Relaxed surfaces of SiAl2Ni2 (P-3m1)

Miller indices refer to the conventional cell with roughly a = 4.0 Å, c = 4.8 Å. A slab's termination, or an adsorbate's site, needn't be the most stable one. Unless it was free, the lattice is the bulk crystal's, which may come from another functional.

A (0001) slab (4 Al, 4 Ni and 2 Si atoms), relaxed in RPBE:
10
Lattice="3.9635 0 0 -1.9818 3.4325 0 0 0 22.4948" pbc="T T F"
Al 0 2.288 7
Ni 1.982 1.144 7.989
Si 0 0 8.681
Ni 0 2.288 9.496
Al 1.982 1.144 10.506
Al 0 2.288 11.989
Ni 1.982 1.144 12.999
Si 0 0 13.814
Ni 0 2.288 14.505
Al 1.982 1.144 15.495

A (0001) slab with CO added as an adsorbate (12 Al, 1 C, 12 Ni, 1 O and 6 Si atoms), relaxed in RPBE with the first 18 atoms held:
32
Lattice="0 6.865 0 -5.9453 3.4325 0 0 0 22.4948" pbc="T T F"
Al -3.964 2.288 5.75
Al 0 2.288 5.75
Al -1.982 5.721 5.75
Ni -1.982 1.144 6.739
Ni -3.964 4.577 6.739
Ni 0 4.577 6.739
Si 0 0 7.431
Si -1.982 3.433 7.431
Si -3.964 6.865 7.431
Ni -3.964 2.288 8.246
Ni 0 2.288 8.246
Ni -1.982 5.721 8.246
Al -1.982 1.144 9.256
Al -3.964 4.577 9.256
Al 0 4.577 9.256
Al -3.964 2.288 10.739
Al 0 2.288 10.739
Al -1.982 5.721 10.739
Ni -1.976 8.003 11.716
Ni -3.96 4.575 11.804
Ni -0.004 4.571 11.777
Si -1.986 3.416 12.464
Si -3.954 6.862 12.507
Si -0.007 6.857 12.549
Ni -5.922 5.711 13.23
Ni -1.962 5.784 13.243
Ni -3.984 9.14 13.255
Al -1.981 1.235 14.226
Al -5.847 7.919 14.301
Al -4.103 4.5 14.375
C -2.209 5.007 14.934
O -1.246 4.615 15.692

A (0001) slab with CO added as an adsorbate (12 Al, 1 C, 12 Ni, 1 O and 6 Si atoms), relaxed in RPBE with the first 18 atoms held:
32
Lattice="0 6.865 0 -5.9453 3.4325 0 0 0 22.4948" pbc="T T F"
Al -3.964 2.288 5.75
Al 0 2.288 5.75
Al -1.982 5.721 5.75
Ni -1.982 1.144 6.739
Ni -3.964 4.577 6.739
Ni 0 4.577 6.739
Si 0 0 7.431
Si -1.982 3.433 7.431
Si -3.964 6.865 7.431
Ni -3.964 2.288 8.246
Ni 0 2.288 8.246
Ni -1.982 5.721 8.246
Al -1.982 1.144 9.256
Al -3.964 4.577 9.256
Al 0 4.577 9.256
Al -3.964 2.288 10.739
Al 0 2.288 10.739
Al -1.982 5.721 10.739
Ni -3.943 4.564 11.776
Ni -5.939 8.03 11.795
Ni -1.999 7.991 11.795
Si -1.991 3.436 12.495
Si -3.934 6.874 12.624
Si -5.94 10.264 12.623
Ni -5.902 5.694 13.041
Ni -1.973 5.721 13.276
Ni -3.962 9.142 13.276
Al -1.899 1.301 14.415
Al -0.097 4.421 14.415
Al -3.907 4.541 14.352
C -0.138 2.364 15.038
O -5.047 5.197 15.662

A (0001) slab with CO added as an adsorbate (12 Al, 1 C, 12 Ni, 1 O and 6 Si atoms), relaxed in RPBE with the first 18 atoms held:
32
Lattice="0 6.865 0 -5.9453 3.4325 0 0 0 22.4948" pbc="T T F"
Al -3.964 2.288 5.75
Al 0 2.288 5.75
Al -1.982 5.721 5.75
Ni -1.982 1.144 6.739
Ni -3.964 4.577 6.739
Ni 0 4.577 6.739
Si 0 0 7.431
Si -1.982 3.433 7.431
Si -3.964 6.865 7.431
Ni -3.964 2.288 8.246
Ni 0 2.288 8.246
Ni -1.982 5.721 8.246
Al -1.982 1.144 9.256
Al -3.964 4.577 9.256
Al 0 4.577 9.256
Al -3.964 2.288 10.739
Al 0 2.288 10.739
Al -1.982 5.721 10.739
Ni -1.976 1.148 11.744
Ni -3.969 4.58 11.747
Ni -0.001 4.57 11.744
Si 0 0.04 12.459
Si -1.942 3.41 12.471
Si -3.998 6.845 12.459
Ni -3.964 2.288 13.218
Ni -1.982 5.722 13.218
Ni -5.945 5.72 13.663
Al -3.808 4.487 14.237
Al -0.001 4.753 14.234
Al -2.135 7.922 14.234
C -5.906 5.698 15.43
O -5.905 5.698 16.61
